Relaxed structures: amorphous Zr59Nb23Ta18 oxide

A learned potential made each cell by melting and quenching, and DFT then relaxed it at 0 K.

A cell of the glass, with its volume free (Nb7O66Ta5Zr18), relaxed in r2SCAN+rVV10:
96
Lattice="10.7771 0 0 0 10.7771 0 0 0 10.7771" pbc="T T T"
O 10.217 9.608 0.137
O 9.549 1.264 0.198
Nb 9.811 7.6 0.443
O 3.194 9.28 0.503
Nb 8.332 10.413 0.561
Nb 5.816 1.405 0.782
O 1.793 2.328 0.75
Zr 2.496 7.457 1.066
O 4.347 6.395 1.213
Zr 2.688 0.513 1.357
O 8.292 8.671 1.466
O 8.355 3.654 1.568
O 1.673 5.649 1.57
O 9.505 6.211 1.592
O 7.464 0.804 1.8
Zr 2.465 3.808 1.929
O 5.429 2.736 1.982
O 0.672 7.996 2.002
O 4.592 0.094 2.143
O 1.572 10.314 2.648
O 9.506 10.381 2.912
O 3.028 2.001 2.961
O 3.975 4.402 3.118
O 6.509 5.305 3.073
Zr 0.206 5.947 3.071
O 3.37 7.85 3.145
O 5.948 7.894 3.139
O 0.887 3.894 3.209
Nb 4.902 6.184 3.192
Nb 0.179 9.319 3.406
Zr 7.931 3.888 3.481
Zr 7.903 8.366 3.72
Zr 4.801 9.576 3.729
O 9.882 7.721 3.806
Ta 4.727 2.437 3.858
O 9.32 2.38 3.852
O 6.773 10.08 3.969
O 6.722 2.233 4.061
Zr 8.261 0.73 4.266
O 9.614 4.969 4.337
O 1.343 6.461 4.561
O 4.604 0.77 4.825
Zr 0.23 3.065 4.923
O 4.371 6.186 5.01
O 7.671 6.922 5.035
O 1.212 9.125 5.045
O 0.379 0.99 5.227
O 8.93 9.7 5.302
Zr 2.826 7.495 5.363
O 4.566 3.382 5.451
O 4.021 9.105 5.49
O 7.567 4.208 5.621
O 1.779 3.638 6.021
Zr 8.844 5.845 6.128
O 8.431 1.306 6.291
Ta 1.029 10.476 6.412
O 9.895 3.725 6.62
O 2.557 0.489 6.829
Zr 4.722 0.752 6.941
Zr 3.468 4.258 6.871
O 6.419 10.355 6.961
Ta 7.805 2.937 7.067
O 2.712 6.263 7.079
Zr 8.254 9.937 7.252
O 6.171 2.229 7.416
O 8.143 7.852 7.407
O 1.447 8.506 7.562
O 10.698 5.974 7.688
O 10.434 10.562 7.763
O 7.891 5.076 7.873
O 3.695 2.499 7.954
O 4.83 5.193 8.303
Ta 10.653 3.995 8.44
Nb 1.473 6.901 8.416
O 4.228 10.241 8.393
O 8.825 2.826 8.719
O 1.776 4.345 8.749
Zr 7.117 6.743 8.704
O 0.553 2.169 8.838
O 8.499 10.414 9.338
Zr 2.543 2.422 9.574
O 5.499 7.599 9.558
Nb 10.574 0.43 9.666
O 3.03 6.773 9.801
O 8.592 7.202 9.931
O 9.982 4.633 10.033
Zr 4.739 9.418 9.99
O 1.6 0.289 10.135
Ta 4.595 5.556 10.122
O 0.692 7.321 10.227
O 6.701 2.379 10.303
O 6.549 5.286 10.357
Zr 8.081 3.898 10.484
O 4.099 1.152 10.592
O 3.643 4.012 10.684
O 6.386 10.279 10.768

A cell of the glass, with its volume free (Nb7O66Ta5Zr18), relaxed in r2SCAN+rVV10:
96
Lattice="10.5335 0 0 0 10.5335 0 0 0 10.5335" pbc="T T T"
O 6.572 0.178 0.027
O 3.008 4.42 0.074
O 1.816 9.78 0.249
Zr 10.237 8.756 0.26
O 9.061 6.961 0.58
O 1.125 7.286 0.6
O 3.368 2.152 1.028
Zr 10.408 5.519 0.973
O 10.159 1.981 1.118
Zr 8.329 0.828 1.2
Zr 5.069 0.997 1.165
Zr 6.765 4.032 1.245
O 4.507 9.414 1.158
Ta 2.827 8.364 1.422
Zr 1.403 0.995 1.456
O 6.799 2.122 1.733
O 3.845 6.796 1.738
O 7.918 9.393 1.693
O 8.841 4.307 1.781
O 10.461 9.981 1.964
Ta 2.976 3.865 2.092
O 4.852 4.275 2.129
O 1.371 4.906 2.124
O 6.901 5.546 2.673
O 2.42 10.081 2.719
O 2.115 2.279 2.99
O 9.973 6.362 3
O 1.728 7.729 2.956
O 4.845 0.754 3.061
O 8.229 0.738 3.292
Zr 5.034 6.214 3.282
O 6.127 7.962 3.38
Ta 7.459 9.294 3.529
Nb 8.742 5.006 3.666
Zr 0.586 9.176 3.837
O 3.021 4.721 3.894
O 9.077 8.727 4.125
O 7.651 3.39 4.237
Zr 1.215 5.873 4.158
Zr 3.309 0.923 4.285
O 10.32 4.291 4.318
O 3.482 7.135 4.722
O 1.343 0.115 5.027
Ta 7.915 1.712 4.956
O 5.274 5.162 5.102
O 6.882 10.439 5.123
O 0.742 7.677 5.218
O 4.998 1.969 5.278
O 8.019 5.949 5.288
O 9.688 1.747 5.355
O 4.058 9.95 5.501
O 2.551 2.503 5.705
O 5.872 7.875 5.916
Zr 4.296 3.609 6.203
Nb 3.968 8.049 6.214
O 0.543 5.524 6.317
Nb 6.502 6.12 6.345
Zr 0.889 1.599 6.401
Zr 5.536 0.379 6.679
O 7.278 1.761 6.834
O 9.397 8.999 6.878
Zr 0.404 7.592 7.218
O 2.309 8.428 7.239
O 6.053 4.44 7.313
O 4.301 6.58 7.475
O 2.16 0.616 7.747
O 8.719 3.887 7.703
O 4.908 2.063 7.808
O 9.899 1.085 7.914
Nb 10.318 4.763 7.872
O 7.151 6.907 7.918
O 4.458 9.441 7.924
O 0.78 3.071 7.96
O 3.4 4.109 8.037
O 6.869 10.046 8.069
Nb 8.755 10.029 8.232
Zr 6.851 3.018 8.501
O 9.543 6.443 8.452
O 1.449 6.12 8.556
Nb 2.508 9.709 8.831
O 0.589 8.966 8.854
Zr 3.226 5.937 9.148
Zr 3.501 2.561 9.407
O 8.525 8.637 9.5
Ta 10.201 2.213 9.574
Nb 7.732 6.714 9.678
O 3.93 0.411 9.775
Zr 5.443 9.224 9.767
O 8.239 2.297 9.904
O 10.342 4.186 9.932
O 7.265 4.88 9.935
O 3.416 8.017 9.854
O 1.501 1.753 10.031
O 9.579 0.173 10.076
O 5.455 2.95 10.152
O 6.183 7.439 10.371

A cell of the glass, with its volume free (Nb7O71Ta7Zr18), relaxed in r2SCAN+rVV10:
103
Lattice="11.125 0 0 0 11.125 0 0 0 11.125" pbc="T T T"
O 5.575 3.318 0.156
O 4.331 0.909 0.392
Zr 5.737 5.406 0.36
O 7.553 6.477 0.462
Zr 6.962 8.438 0.572
O 1.045 9.928 0.656
Zr 9.403 2.372 0.914
Ta 6.014 1.619 1.032
O 3.682 9.764 1.237
O 10.696 5.83 1.342
O 5.252 7.403 1.339
Zr 0.564 7.633 1.256
O 7.88 1.207 1.453
O 2.647 7.295 1.729
O 2.128 0.717 1.812
O 4.362 5.001 1.755
O 7.795 9.57 1.848
O 10.225 0.714 2.025
Nb 0.583 10.748 2.341
O 10.112 3.518 2.357
O 6.296 3.025 2.461
O 10.818 8.975 2.549
O 5.861 0.456 2.72
Ta 4.078 6.522 2.819
O 1.743 3.983 2.885
Ta 0.139 4.881 3.001
Zr 3.739 10.788 2.999
Zr 8.441 10.974 3.119
O 0.68 6.767 3.375
O 3.997 1.707 3.562
O 5.923 6.296 3.705
O 1.839 9.987 3.657
O 4.115 8.341 3.782
Nb 5.981 2.16 4.058
O 7.946 1.536 4.208
O 10.425 10.744 4.226
O 3.584 5.392 4.308
O 1.542 1.396 4.426
Zr 2.807 3.166 4.401
O 7.711 9.819 4.544
Zr 0.347 8.494 4.594
O 10.739 4.656 4.78
O 4.357 10.497 4.92
O 4.753 3.425 4.997
O 7.059 3.732 5.06
Nb 5.581 5.236 5.22
O 9.742 7.862 5.241
Nb 0.335 0.628 5.539
O 10.283 2.102 5.72
Zr 7.87 8.291 5.706
Ta 3.936 8.561 5.654
O 2.09 8.105 5.799
O 6.272 1.244 5.945
O 7.267 6.266 5.996
Zr 8.202 2.35 6.179
O 1.817 3.451 6.183
O 4.575 6.832 6.17
O 0.433 9.878 6.253
O 5.784 9.163 6.526
Nb 11.02 4.102 6.585
Ta 4.852 0.184 6.674
O 3.586 1.549 6.708
O 9.129 4.184 6.925
O 5.492 4.771 7.15
O 3.401 9.913 7.107
O 0.522 5.665 7.206
O 1.153 0.799 7.382
O 8.328 8.963 7.545
O 9.187 1.084 7.797
Zr 7.529 5.337 7.804
O 7.226 3.009 7.899
Zr 1.62 9.357 7.89
Zr 2.442 2.588 8.063
O 0.265 2.949 8.218
Zr 4.446 6.118 8.266
O 6.209 7.136 8.388
O 2.92 7.495 8.352
O 0.327 7.814 8.355
O 5.636 11.083 8.356
O 2.668 4.788 8.563
Zr 6.436 9.184 8.58
Nb 10.721 1.089 8.757
O 4.307 2.621 8.92
O 8.866 6.442 8.917
Ta 1.34 6.188 8.97
O 10.957 10.26 8.965
Zr 9.678 8.576 9.113
Ta 6.053 2.819 9.374
O 6.354 4.786 9.518
O 1.977 1.331 9.819
O 2.74 9.78 9.82
O 0.073 5.214 9.893
O 7.936 9.194 10.045
O 4.346 6.284 10.34
O 5.412 8.925 10.348
O 6.753 1.353 10.364
O 10.384 1.567 10.498
O 1.689 7.24 10.611
Zr 9.409 5.725 10.799
O 8.619 3.9 11.008
O 10.114 7.802 10.955
Nb 2.635 0.095 11.072
Zr 3.592 8.133 11.058

A cell of the glass, with its volume free (Nb7O68Ta5Zr19), relaxed in r2SCAN+rVV10:
99
Lattice="10.8524 0 0 0 10.8524 0 0 0 10.8524" pbc="T T T"
O 2.196 7.697 0.246
Nb 4.563 0.309 0.34
O 6.285 10.238 0.312
O 0.121 6.239 0.515
O 8.332 8.564 0.55
O 0.455 1.555 0.692
O 3.084 1.682 0.727
Nb 2.375 3.309 1.031
O 5.891 4.997 0.984
O 4.585 7.021 1.008
Zr 9.203 6.896 1.233
O 9.75 3.664 1.281
Zr 7.64 3.943 1.396
O 2.455 5.421 1.36
Zr 7.513 0.014 1.833
O 3.574 10.236 1.775
O 8.194 1.886 2.025
O 9.56 10.659 2.016
O 5.664 1.193 2.077
Zr 1.459 7.229 2.121
O 3.984 3.699 2.205
Nb 4.324 5.707 2.352
Zr 10.203 1.935 2.461
O 10.394 8.077 2.484
O 8.271 5.712 2.606
O 1.326 3.215 2.657
O 1.053 0.495 2.948
O 6.894 3.635 3.224
O 5.83 7.002 3.308
O 6.92 9.672 3.329
O 3.161 6.754 3.406
Ta 2.807 10.772 3.401
Zr 5.212 2.506 3.522
O 0.587 5.901 3.513
O 1.711 8.882 3.535
Zr 10.607 9.847 3.541
O 3.5 1.522 3.978
O 10.122 3.349 4.029
O 5.038 4.825 4.195
Ta 0.956 4.31 4.26
O 4.288 9.548 4.279
O 9.72 0.908 4.353
Zr 7.153 5.356 4.351
Nb 5.939 8.489 4.407
O 7.687 7.454 4.95
O 2.665 4.217 5
O 6.191 1.539 5.134
O 2.072 10.508 5.31
O 9.97 9.349 5.439
Zr 2.807 8.491 5.472
O 8.043 3.934 5.606
Zr 9.603 2.315 5.745
O 4.548 7.524 5.74
Zr 4.041 5.416 5.944
O 1.937 6.703 5.98
O 6.869 9.576 6.089
O 0.232 4.346 6.215
O 6.256 5.768 6.231
Ta 8.651 8.44 6.299
O 0.66 1.802 6.596
O 9.778 6.86 6.583
Nb 6.253 0.54 6.698
O 8.438 1.155 6.934
O 4.452 0.416 6.985
O 4.751 3.859 6.96
Zr 2.339 0.418 7.141
Nb 0.561 6.188 7.202
Zr 6.914 4.25 7.321
O 2.6 9.205 7.4
O 6.409 2.3 7.915
O 2.26 4.94 7.885
Zr 1.041 3.259 7.995
O 8.666 8.752 8.138
O 8.666 3.598 8.194
O 2.732 2.201 8.252
O 6.906 0.048 8.603
O 1.088 7.333 8.635
O 10.805 5.085 8.713
O 1.15 10.846 8.795
Ta 8.143 1.683 8.876
Zr 4.47 3.144 8.91
O 10.264 2.071 9.109
O 5.927 4.73 9.12
O 3.721 6.702 9.32
Zr 2.086 8.968 9.53
O 6.358 7.554 9.555
Zr 7.481 9.198 9.72
O 3.718 10.128 9.901
O 8.863 0.167 10.099
O 5.15 1.734 10.123
Zr 1.924 5.811 10.054
Zr 9.749 4.087 10.162
Nb 5.283 6.215 10.23
Ta 10.777 0.359 10.271
O 3.568 4.265 10.335
O 7.873 2.763 10.418
O 1.149 3.778 10.363
O 8.404 5.455 10.752
O 0.529 9.547 10.808

A cell of the glass, with its volume free (Nb8O71Ta6Zr18), relaxed in r2SCAN+rVV10:
103
Lattice="10.9457 0 0 0 10.9457 0 0 0 10.9457" pbc="T T T"
Nb 5.608 1.897 0.043
O 8.121 7.434 0.308
O 9.945 3.648 0.443
O 2.916 6.671 0.36
O 7.447 2.237 0.465
O 1.885 10.474 0.456
Ta 9.951 8.347 0.552
O 9.885 1.293 0.901
Nb 0.533 2.348 1.002
O 4.544 3.049 1.105
O 0.864 8.114 1.067
O 8.754 9.881 1.075
O 1.606 4.013 1.179
O 10.333 6.085 1.155
Zr 2.85 8.834 1.197
Zr 6.472 7.666 1.581
O 4.886 8.882 1.628
O 5.502 0.772 1.825
O 5.772 5.794 1.792
Zr 1.556 6.027 1.774
Zr 8.523 2.676 2.158
O 1.788 1.625 2.277
O 8.252 4.77 2.313
O 9.556 8.199 2.522
Zr 3.175 3.166 2.576
O 2.92 7.215 2.902
O 6.911 9.357 2.911
O 3.307 10.199 2.911
O 8.096 0.894 2.974
O 10.385 2.89 3.004
Nb 9.405 6.248 2.991
Ta 5.282 10.405 3.011
Ta 8.893 10.176 3.115
O 10.659 10.771 3.057
O 7.589 6.87 3.227
O 2.358 4.835 3.39
Ta 6.509 5.135 3.426
O 0.369 6.458 3.418
O 6.899 3.17 3.618
Zr 1.59 10.928 3.793
O 4.714 4.284 3.88
O 1.121 8.938 4.061
O 5.324 6.705 4.197
O 3.433 2.051 4.258
Nb 3.499 6.13 4.412
O 9.563 4.919 4.528
O 5.584 0.465 4.609
Zr 5.409 2.411 4.946
O 0.881 1.501 5
Zr 10.524 3.095 5.045
O 9.489 7.297 4.954
O 8.703 9.912 4.988
Ta 0.463 7.579 5.122
O 7.103 5.502 5.386
O 1.791 6.224 5.571
O 3.729 7.897 5.569
O 9.194 1.829 5.65
O 2.639 10.845 5.743
O 6.354 8.817 5.905
Nb 8.906 5.798 6.237
Ta 2.34 1.784 6.32
O 1.29 3.564 6.347
O 4.219 5.406 6.256
Zr 5.642 6.996 6.345
O 1.009 8.745 6.541
O 4.027 2.633 6.628
O 6.459 3.137 6.646
Nb 7.834 9.657 6.667
O 9.31 4.092 6.91
O 10.673 6.512 7.04
Zr 3.012 9.175 6.99
O 7.286 0.403 7.124
Zr 8.214 2.242 7.286
O 7.788 6.957 7.273
Zr 1.567 5.317 7.538
O 9.485 9.185 7.464
Zr 4.94 4.043 7.87
O 4.61 8.098 7.979
O 1.976 1.382 8.055
O 4.026 10.599 8.119
O 5.729 5.861 8.448
O 2.071 7.196 8.367
Zr 0.086 8.463 8.406
O 3.219 4.87 8.729
O 7.126 8.993 8.663
O 1.604 9.807 8.669
O 9.075 1.607 8.948
O 0.355 4.729 9.086
Zr 7.311 7.03 9.322
O 5.582 2.897 9.389
Zr 5.319 9.747 9.397
O 8.306 5.164 9.484
Zr 3.81 6.817 9.489
Nb 2.43 0.204 9.732
O 10.194 7.155 9.824
O 10.146 9.671 10.052
O 3.568 8.964 10.219
O 6.656 0.137 10.285
Nb 9.958 5.132 10.266
Zr 8.704 0.382 10.448
O 4.195 0.641 10.392
O 1.35 1.76 10.421
O 5.695 7.583 10.435

A cell of the glass, with its volume free (Nb7O68Ta5Zr19), relaxed in r2SCAN+rVV10:
99
Lattice="11.1161 0 0 0 11.1161 0 0 0 11.1161" pbc="T T T"
Zr 7.517 2.24 0.146
O 1.26 0.517 0.202
O 0.355 6.007 0.267
O 6.563 7.292 0.401
Zr 2.441 5.708 0.524
O 9.174 1.032 0.601
O 4.226 4.293 0.843
O 8.604 3.954 0.851
Ta 7.784 5.724 0.87
O 1.314 9.01 1.234
Zr 10.646 4.48 1.342
O 3.623 7.054 1.411
O 8.773 9.278 1.514
O 1.621 4.206 1.565
O 6.373 2.673 1.782
Nb 5.37 7.491 1.826
O 5.356 9.328 1.878
O 9.164 6.086 2.142
O 6.244 5.478 2.206
Ta 5.11 3.746 2.602
O 10.754 10.503 2.75
O 3.675 2.399 2.874
Nb 0.703 8.83 2.933
O 7.268 10.839 2.852
O 0.327 2.012 3.007
O 0.822 6.965 3.12
O 10.851 4.487 3.349
Zr 1.747 3.311 3.428
O 3.594 4.918 3.402
Nb 8.902 10.117 3.496
O 6.025 7.754 3.639
O 9.995 8.408 3.814
Ta 5.866 9.84 3.766
O 4.075 10.505 3.8
Zr 10.182 6.308 3.954
Zr 0.406 0.553 4.374
O 5.608 3.166 4.414
O 1.55 9.793 4.351
O 3.096 7.485 4.552
O 9.451 0.343 4.661
Zr 4.195 1.36 4.678
O 2.093 1.713 4.829
O 7.664 9.299 4.843
O 6.032 0.313 5.055
Ta 3.385 5.771 5.086
O 8.358 6.303 5.08
O 1.77 4.502 5.15
O 5.193 5.722 5.589
Zr 3.245 9.287 5.619
Zr 6.652 7.323 5.714
O 5.293 9.011 5.654
O 10.694 5.824 5.913
O 3.467 0.021 6.273
O 4.126 2.431 6.404
O 8.002 3.639 6.359
O 0.491 0.286 6.463
Zr 5.871 3.403 6.531
Nb 8.914 5.297 6.73
Zr 6.872 10.589 6.77
Nb 0.937 4.631 7.007
O 2.765 5.709 6.968
O 6.806 1.656 7.222
O 10.217 3.835 7.327
O 7.072 5.897 7.257
O 7.274 8.43 7.311
O 2.835 8.458 7.328
Zr 2.365 1.172 7.463
O 8.784 11.108 7.476
O 1.603 3.058 7.562
Zr 8.806 2.125 7.705
Zr 10.703 10.441 8.044
O 5.127 4.16 8.224
O 9.239 6.282 8.296
O 5.635 10.466 8.256
O 10.815 8.506 8.446
O 0.833 5.728 8.546
Zr 3.21 6.966 8.572
O 1.531 10.69 8.741
O 10.6 1.378 8.815
O 5.161 7.163 8.945
O 3.528 1.378 9.024
Zr 7.163 7.207 8.996
O 8.219 2.687 9.431
Zr 10.742 6.914 9.589
Zr 5.01 0.325 9.798
O 7.876 8.953 9.833
O 3.259 5.195 9.868
Ta 4.958 4.12 10.075
O 1.996 7.684 10.069
O 10.214 10.352 10.231
O 5.551 2.346 10.384
O 6.588 4.939 10.468
Zr 1.977 9.8 10.539
O 8.838 6.559 10.635
Nb 10.845 1.292 10.71
O 3.856 10.094 10.682
O 6.921 0.229 10.872
O 10.99 3.084 11.03
Nb 8.482 10.159 11.064
